Relaxed structures: Pm-3m LaSn3(110) on Pca21 HfO2(100)

3 cells of LaSn3(110) on 4 of HfO2(100), with [001] along [010]; the film is strained by +4.9% and −0.7% in the plane and −1.6% along its normal. The learned potential PET-MAD placed the film on the substrate, for up to three pairs of terminations. DFT then relaxed up to 6 Å on each side of the interface, with the rest of the substrate held and the rest of the film rigid, and the same atoms of each slab alone.

The strained slab of Pm-3m LaSn3(110) alone (12 La and 36 Sn atoms), relaxed in r2SCAN+rVV10:
48
Lattice="5.0147 0 0 0 20.1484 0 0 0 25.6" pbc="T T F"
Sn 3.539 1.423 7.103
Sn 3.537 8.139 7.102
Sn 3.54 14.855 7.103
La 3.866 4.782 7.404
La 3.866 11.497 7.404
La 3.867 18.214 7.404
Sn 1.356 2.961 8.622
Sn 1.357 6.599 8.627
Sn 1.356 9.678 8.623
Sn 1.357 13.316 8.626
Sn 1.357 16.394 8.622
Sn 1.358 20.032 8.627
La 3.928 1.425 10.503
Sn 3.603 4.783 10.522
La 3.928 8.142 10.503
Sn 3.603 11.5 10.522
La 3.928 14.858 10.503
Sn 3.604 18.216 10.522
Sn 1.349 3.104 12.101
Sn 1.349 6.462 12.101
Sn 1.349 9.82 12.101
Sn 1.349 13.178 12.101
Sn 1.349 16.536 12.101
Sn 1.349 19.894 12.101
Sn 3.857 1.425 13.765
La 3.857 4.783 13.765
Sn 3.857 8.141 13.765
La 3.857 11.499 13.765
Sn 3.857 14.857 13.765
La 3.857 18.215 13.765
Sn 1.35 3.061 15.362
Sn 1.355 6.499 15.371
Sn 1.35 9.777 15.362
Sn 1.355 13.216 15.371
Sn 1.35 16.494 15.362
Sn 1.355 19.932 15.371
La 3.855 1.425 17.025
La 3.855 8.141 17.025
La 3.855 14.857 17.025
Sn 3.853 4.783 17.225
Sn 3.853 11.499 17.225
Sn 3.853 18.215 17.225
Sn 1.346 3.323 18.483
Sn 1.34 6.231 18.495
Sn 1.346 10.039 18.483
Sn 1.34 12.947 18.495
Sn 1.346 16.755 18.483
Sn 1.34 19.663 18.495

The interface (56 Hf, 12 La, 112 O and 36 Sn atoms), relaxed in r2SCAN+rVV10:
216
Lattice="5.0147 0 0 0 20.1484 0 0 0 44.8" pbc="T T F"
O 0.015 3.817 6.65
O 0.015 8.854 6.65
O 0.015 13.891 6.65
O 0.015 18.928 6.65
O 2.463 1.127 6.835
O 2.463 6.164 6.835
O 2.463 11.201 6.835
O 2.463 16.238 6.835
Hf 1.203 2.534 7.584
Hf 1.203 7.571 7.584
Hf 1.203 12.608 7.584
Hf 1.203 17.645 7.584
Hf 3.792 4.989 7.766
Hf 3.792 10.026 7.766
Hf 3.792 15.063 7.766
Hf 3.792 20.1 7.766
O 2.72 3.434 8.452
O 2.72 8.472 8.452
O 2.72 13.509 8.452
O 2.72 18.546 8.452
O 0.083 1.286 8.701
O 0.083 6.323 8.701
O 0.083 11.36 8.701
O 0.083 16.397 8.701
O 0.11 3.794 9.24
O 0.11 8.831 9.24
O 0.11 13.868 9.24
O 0.11 18.905 9.24
O 2.738 0.844 9.578
O 2.738 5.881 9.578
O 2.738 10.919 9.578
O 2.738 15.956 9.578
Hf 3.818 2.518 10.174
Hf 3.818 7.554 10.174
Hf 3.818 12.592 10.174
Hf 3.818 17.629 10.174
Hf 1.179 5.009 10.5
Hf 1.179 10.046 10.5
Hf 1.179 15.083 10.5
Hf 1.179 20.12 10.5
O 2.18 3.27 11.071
O 2.18 8.307 11.071
O 2.18 13.344 11.071
O 2.18 18.381 11.071
O 4.831 1.26 11.492
O 4.831 6.297 11.492
O 4.831 11.334 11.492
O 4.831 16.371 11.492
O 4.823 3.772 11.798
O 4.823 8.809 11.798
O 4.823 13.846 11.798
O 4.823 18.883 11.798
O 2.146 0.694 12.286
O 2.146 5.731 12.286
O 2.146 10.768 12.286
O 2.146 15.805 12.286
Hf 1.165 2.522 12.804
Hf 1.165 7.559 12.804
Hf 1.165 12.596 12.804
Hf 1.165 17.633 12.804
Hf 3.849 0.003 13.145
Hf 3.849 5.04 13.145
Hf 3.849 10.077 13.145
Hf 3.849 15.114 13.145
O 2.869 3.213 13.664
O 2.869 8.25 13.664
O 2.869 13.287 13.664
O 2.869 18.324 13.664
O 0.203 1.261 14.201
O 0.203 6.298 14.201
O 0.203 11.335 14.201
O 0.203 16.372 14.201
O 0.203 3.779 14.36
O 0.203 8.816 14.36
O 0.203 13.854 14.36
O 0.203 18.891 14.36
O 2.869 0.694 14.897
O 2.869 5.731 14.897
O 2.869 10.768 14.897
O 2.869 15.805 14.897
Hf 3.849 2.522 15.415
Hf 3.849 7.559 15.415
Hf 3.849 12.596 15.415
Hf 3.849 17.633 15.415
Hf 1.165 0.003 15.757
Hf 1.165 5.04 15.757
Hf 1.165 10.077 15.757
Hf 1.165 15.114 15.757
O 2.146 3.213 16.275
O 2.146 8.25 16.275
O 2.146 13.287 16.275
O 2.146 18.324 16.275
O 4.812 1.261 16.812
O 4.812 6.298 16.812
O 4.812 11.335 16.812
O 4.812 16.372 16.812
O 4.812 3.779 16.971
O 4.812 8.816 16.971
O 4.812 13.854 16.971
O 4.812 18.891 16.971
O 2.146 0.694 17.509
O 2.146 5.731 17.509
O 2.146 10.768 17.509
O 2.146 15.805 17.509
Hf 1.165 2.522 18.027
Hf 1.165 7.559 18.027
Hf 1.165 12.596 18.027
Hf 1.165 17.633 18.027
Hf 3.849 0.003 18.368
Hf 3.849 5.04 18.368
Hf 3.849 10.077 18.368
Hf 3.849 15.114 18.368
O 2.869 3.213 18.886
O 2.869 8.25 18.886
O 2.869 13.287 18.886
O 2.869 18.324 18.886
O 0.21 1.257 19.381
O 0.192 6.301 19.397
O 0.183 11.328 19.402
O 0.218 16.363 19.422
O 0.188 3.794 19.619
O 0.24 13.848 19.563
O 0.213 18.875 19.615
O 0.184 8.823 19.659
O 2.871 0.736 20.085
O 2.853 5.752 20.145
O 2.808 10.798 20.144
O 2.868 15.831 20.107
Hf 3.821 2.541 20.649
Hf 3.87 12.565 20.608
Hf 3.841 7.542 20.684
Hf 3.89 17.593 20.665
Hf 1.198 0.032 20.934
Hf 1.169 5.036 21.002
Hf 1.15 15.144 20.988
Hf 1.163 10.047 21.056
O 2.144 3.257 21.496
O 2.183 8.282 21.593
O 2.341 18.487 21.588
O 2.371 13.519 21.726
O 4.835 1.243 21.907
O 4.851 6.283 21.981
O 4.79 11.281 21.988
O 4.897 13.759 22.047
O 4.812 16.332 22.07
O 4.973 18.855 22.244
O 4.832 3.766 22.285
O 4.827 8.8 22.37
O 2.174 0.817 22.67
O 2.167 15.984 22.667
O 2.16 5.76 22.864
O 2.11 10.821 22.87
Hf 1.129 2.437 23.298
Hf 3.59 14.717 23.313
Hf 1.334 17.674 23.315
Hf 1.14 7.487 23.378
Hf 1.025 12.612 23.404
Hf 3.821 20.072 23.369
Hf 3.801 4.904 23.622
Hf 3.762 10.031 23.628
O 2.761 3.24 24.073
O 2.778 8.295 24.31
O 2.547 18.878 24.282
O 2.657 13.287 24.358
O 0.139 14.227 24.514
O 4.851 1.101 24.565
O 4.878 6.408 24.578
O 4.822 11.525 24.574
Sn 0.644 3.75 25.949
Sn 0.806 9.632 25.878
Sn 2.524 16.311 26.004
Sn 5.004 17.843 26.019
La 4.094 13.497 26.407
La 3.788 7.317 26.49
La 3.998 0.783 26.85
Sn 3.15 4.223 27.079
Sn 3.148 10.543 27.111
Sn 1.349 15.487 28.492
Sn 1.422 19.036 28.486
Sn 1.367 2.168 28.596
Sn 1.174 5.691 28.748
Sn 1.225 8.734 28.677
Sn 1.224 12.389 28.783
Sn 3.554 13.904 30.108
Sn 4.148 0.439 30.2
Sn 3.623 7.2 30.22
La 3.854 17.244 30.201
La 3.807 3.82 30.323
La 3.831 10.523 30.346
Sn 1.314 2.165 31.944
Sn 1.314 5.523 31.944
Sn 1.314 8.882 31.944
Sn 1.314 12.24 31.944
Sn 1.314 15.598 31.944
Sn 1.314 18.956 31.944
La 3.781 0.445 33.538
La 3.781 7.161 33.538
La 3.781 13.877 33.538
Sn 3.918 3.806 33.558
Sn 3.918 10.522 33.558
Sn 3.918 17.238 33.558
Sn 1.308 2.162 35.155
Sn 1.308 8.878 35.155
Sn 1.308 15.595 35.155
Sn 1.244 5.659 35.268
Sn 1.244 12.375 35.268
Sn 1.244 19.091 35.268
La 3.816 3.824 36.739
La 3.816 10.54 36.739
La 3.816 17.256 36.739
Sn 4.249 0.497 37.211
Sn 4.249 7.214 37.211
Sn 4.249 13.93 37.211
Sn 1.539 5.687 38.207
Sn 1.539 12.403 38.207
Sn 1.539 19.119 38.207

The strained slab of Pm-3m LaSn3(110) alone (12 La and 36 Sn atoms), relaxed in r2SCAN+rVV10:
48
Lattice="5.0147 0 0 0 20.1484 0 0 0 25.6" pbc="T T F"
Sn 0.995 2.562 6.488
Sn 1.808 9.274 6.497
Sn 1.735 15.932 6.483
Sn 3.349 4.029 7.406
Sn 4.453 10.718 7.434
Sn 4.392 17.412 7.423
La 3.973 7.274 7.938
La 3.943 13.978 7.941
La 3.905 0.543 7.958
Sn 1.501 2.353 9.408
Sn 1.358 9.043 9.417
Sn 1.351 15.799 9.413
Sn 1.42 5.628 9.599
Sn 1.416 12.322 9.582
Sn 1.397 19.071 9.612
La 3.979 3.828 11.141
Sn 3.766 7.193 11.147
La 3.901 10.537 11.14
Sn 4.088 13.913 11.146
Sn 4.006 0.479 11.161
La 3.878 17.261 11.153
Sn 1.412 2.218 12.826
Sn 1.412 5.576 12.826
Sn 1.412 8.934 12.826
Sn 1.412 12.292 12.826
Sn 1.412 15.65 12.826
Sn 1.412 19.008 12.826
La 3.88 0.497 14.42
Sn 4.017 3.858 14.44
La 3.88 7.213 14.42
Sn 4.017 10.574 14.44
La 3.88 13.929 14.42
Sn 4.017 17.29 14.44
Sn 1.407 2.215 16.037
Sn 1.407 8.931 16.037
Sn 1.407 15.647 16.037
Sn 1.343 5.711 16.15
Sn 1.343 12.427 16.15
Sn 1.343 19.143 16.15
La 3.915 3.876 17.621
La 3.915 10.592 17.621
La 3.915 17.308 17.621
Sn 4.348 0.55 18.093
Sn 4.348 7.266 18.093
Sn 4.348 13.982 18.093
Sn 1.638 5.739 19.089
Sn 1.638 12.456 19.089
Sn 1.638 19.172 19.089

The interface (56 Hf, 12 La, 112 O and 36 Sn atoms), relaxed in r2SCAN+rVV10:
216
Lattice="5.0147 0 0 0 20.1484 0 0 0 44.8" pbc="T T F"
O 0.015 3.817 6.71
O 0.015 8.854 6.71
O 0.015 13.891 6.71
O 0.015 18.928 6.71
O 2.463 1.127 6.896
O 2.463 6.164 6.896
O 2.463 11.201 6.896
O 2.463 16.238 6.896
Hf 1.203 2.534 7.645
Hf 1.203 7.571 7.645
Hf 1.203 12.608 7.645
Hf 1.203 17.645 7.645
Hf 3.792 4.989 7.826
Hf 3.792 10.026 7.826
Hf 3.792 15.063 7.826
Hf 3.792 20.1 7.826
O 2.72 3.434 8.513
O 2.72 8.472 8.513
O 2.72 13.509 8.513
O 2.72 18.546 8.513
O 0.083 1.286 8.761
O 0.083 6.323 8.761
O 0.083 11.36 8.761
O 0.083 16.397 8.761
O 0.11 3.794 9.3
O 0.11 8.831 9.3
O 0.11 13.868 9.3
O 0.11 18.905 9.3
O 2.738 0.844 9.639
O 2.738 5.881 9.639
O 2.738 10.919 9.639
O 2.738 15.956 9.639
Hf 3.818 2.518 10.235
Hf 3.818 7.554 10.235
Hf 3.818 12.592 10.235
Hf 3.818 17.629 10.235
Hf 1.179 5.009 10.56
Hf 1.179 10.046 10.56
Hf 1.179 15.083 10.56
Hf 1.179 20.12 10.56
O 2.18 3.27 11.132
O 2.18 8.307 11.132
O 2.18 13.344 11.132
O 2.18 18.381 11.132
O 4.831 1.26 11.552
O 4.831 6.297 11.552
O 4.831 11.334 11.552
O 4.831 16.371 11.552
O 4.823 3.772 11.859
O 4.823 8.809 11.859
O 4.823 13.846 11.859
O 4.823 18.883 11.859
O 2.146 0.694 12.347
O 2.146 5.731 12.347
O 2.146 10.768 12.347
O 2.146 15.805 12.347
Hf 1.165 2.522 12.865
Hf 1.165 7.559 12.865
Hf 1.165 12.596 12.865
Hf 1.165 17.633 12.865
Hf 3.849 0.003 13.206
Hf 3.849 5.04 13.206
Hf 3.849 10.077 13.206
Hf 3.849 15.114 13.206
O 2.869 3.213 13.724
O 2.869 8.25 13.724
O 2.869 13.287 13.724
O 2.869 18.324 13.724
O 0.203 1.261 14.262
O 0.203 6.298 14.262
O 0.203 11.335 14.262
O 0.203 16.372 14.262
O 0.203 3.779 14.421
O 0.203 8.816 14.421
O 0.203 13.854 14.421
O 0.203 18.891 14.421
O 2.869 0.694 14.958
O 2.869 5.731 14.958
O 2.869 10.768 14.958
O 2.869 15.805 14.958
Hf 3.849 2.522 15.476
Hf 3.849 7.559 15.476
Hf 3.849 12.596 15.476
Hf 3.849 17.633 15.476
Hf 1.165 0.003 15.817
Hf 1.165 5.04 15.817
Hf 1.165 10.077 15.817
Hf 1.165 15.114 15.817
O 2.146 3.213 16.336
O 2.146 8.25 16.336
O 2.146 13.287 16.336
O 2.146 18.324 16.336
O 4.812 1.261 16.873
O 4.812 6.298 16.873
O 4.812 11.335 16.873
O 4.812 16.372 16.873
O 4.812 3.779 17.032
O 4.812 8.816 17.032
O 4.812 13.854 17.032
O 4.812 18.891 17.032
O 2.146 0.694 17.569
O 2.146 5.731 17.569
O 2.146 10.768 17.569
O 2.146 15.805 17.569
Hf 1.165 2.522 18.088
Hf 1.165 7.559 18.088
Hf 1.165 12.596 18.088
Hf 1.165 17.633 18.088
Hf 3.849 0.003 18.429
Hf 3.849 5.04 18.429
Hf 3.849 10.077 18.429
Hf 3.849 15.114 18.429
O 2.869 3.213 18.947
O 2.869 8.25 18.947
O 2.869 13.287 18.947
O 2.869 18.324 18.947
O 0.197 1.259 19.445
O 0.199 6.288 19.436
O 0.195 11.332 19.445
O 0.197 16.365 19.435
O 0.177 3.786 19.726
O 0.21 8.814 19.71
O 0.175 13.86 19.716
O 0.198 18.894 19.708
O 2.846 0.739 20.165
O 2.85 5.773 20.195
O 2.842 10.814 20.161
O 2.849 15.833 20.187
Hf 3.818 2.508 20.734
Hf 3.882 7.53 20.721
Hf 3.804 12.595 20.733
Hf 3.867 17.601 20.719
Hf 1.176 0.03 21.042
Hf 1.168 10.122 21.042
Hf 1.202 5.013 21.065
Hf 1.196 15.087 21.06
O 2.18 3.27 21.618
O 2.147 13.325 21.61
O 2.266 18.454 21.618
O 2.331 8.434 21.681
O 4.852 1.271 21.999
O 4.93 6.295 21.995
O 4.818 11.337 21.99
O 4.914 16.363 21.991
O 4.925 8.809 22.392
O 4.893 18.893 22.406
O 4.863 3.806 22.486
O 4.833 13.872 22.468
O 2.222 0.868 22.787
O 2.176 10.946 22.793
O 2.276 15.934 22.848
O 2.284 5.875 22.871
Hf 1.247 17.584 23.349
Hf 1.263 7.524 23.369
Hf 1.156 2.48 23.453
Hf 3.7 9.957 23.518
Hf 1.108 12.551 23.461
Hf 3.749 20.071 23.575
Hf 3.859 4.996 23.759
Hf 3.841 15.064 23.754
O 2.58 3.526 24.301
O 2.542 13.601 24.273
O 2.529 18.695 24.356
O 4.88 6.655 24.537
O 2.507 8.646 24.451
O 4.942 11.115 24.536
O 4.906 16.667 24.547
O 5.01 1.123 24.559
Sn 4.977 3.959 26.504
Sn 4.99 13.968 26.486
Sn 4.817 17.472 26.701
Sn 4.897 0.467 26.773
Sn 4.876 6.994 26.786
Sn 4.984 10.985 26.794
Sn 2.368 5.508 27.785
Sn 2.51 12.469 27.829
Sn 2.311 19.044 27.854
La 2.429 8.996 28.137
La 2.388 2.236 28.303
La 2.408 15.733 28.317
Sn 4.904 3.904 29.893
Sn 4.92 14.105 29.904
Sn 4.907 0.679 29.977
Sn 4.916 7.455 29.983
Sn 4.918 10.587 29.973
Sn 4.91 17.338 29.958
Sn 2.404 2.292 31.494
La 2.404 5.651 31.494
Sn 2.404 9.009 31.494
La 2.404 12.367 31.494
Sn 2.404 15.725 31.494
La 2.404 19.083 31.494
Sn 4.911 0.614 33.158
Sn 4.911 3.972 33.158
Sn 4.911 7.33 33.158
Sn 4.911 10.688 33.158
Sn 4.911 14.046 33.158
Sn 4.911 17.404 33.158
La 2.4 2.293 34.702
Sn 2.402 5.652 34.714
La 2.4 9.009 34.702
Sn 2.402 12.368 34.714
La 2.4 15.726 34.702
Sn 2.402 19.084 34.714
Sn 4.914 0.757 36.589
Sn 4.912 3.832 36.599
Sn 4.914 7.473 36.589
Sn 4.912 10.548 36.599
Sn 4.914 14.19 36.589
Sn 4.912 17.264 36.599
La 2.405 5.657 37.835
La 2.405 12.373 37.835
La 2.405 19.089 37.835
Sn 2.398 2.301 38.145
Sn 2.398 9.018 38.145
Sn 2.398 15.734 38.145

The strained slab of Pm-3m LaSn3(110) alone (12 La and 36 Sn atoms), relaxed in r2SCAN+rVV10:
48
Lattice="5.0147 0 0 0 20.1484 0 0 0 25.6" pbc="T T F"
Sn 4.878 0.461 7.099
Sn 4.879 4.301 7.104
Sn 4.878 7.177 7.099
Sn 4.879 11.017 7.104
Sn 4.877 13.893 7.099
Sn 4.879 17.733 7.104
Sn 2.371 5.74 8.359
Sn 2.371 12.456 8.359
Sn 2.371 19.172 8.359
La 2.372 2.381 8.57
La 2.371 9.097 8.57
La 2.372 15.813 8.57
Sn 4.881 0.763 10.226
Sn 4.881 3.992 10.231
Sn 4.88 7.479 10.226
Sn 4.88 10.708 10.231
Sn 4.88 14.195 10.226
Sn 4.88 17.424 10.231
Sn 2.375 2.381 11.839
La 2.375 5.739 11.839
Sn 2.375 9.097 11.839
La 2.375 12.455 11.839
Sn 2.375 15.813 11.839
La 2.375 19.171 11.839
Sn 4.882 0.702 13.503
Sn 4.882 4.06 13.503
Sn 4.882 7.418 13.503
Sn 4.882 10.776 13.503
Sn 4.882 14.134 13.503
Sn 4.882 17.492 13.503
La 2.371 2.382 15.047
La 2.371 9.098 15.047
La 2.371 15.814 15.047
Sn 2.373 5.74 15.059
Sn 2.373 12.456 15.059
Sn 2.373 19.172 15.059
Sn 4.885 0.846 16.934
Sn 4.883 3.92 16.945
Sn 4.885 7.562 16.934
Sn 4.883 10.636 16.945
Sn 4.885 14.278 16.934
Sn 4.883 17.352 16.945
La 2.376 5.745 18.18
La 2.376 12.461 18.18
La 2.376 19.177 18.18
Sn 2.37 2.39 18.49
Sn 2.37 9.106 18.49
Sn 2.37 15.822 18.49
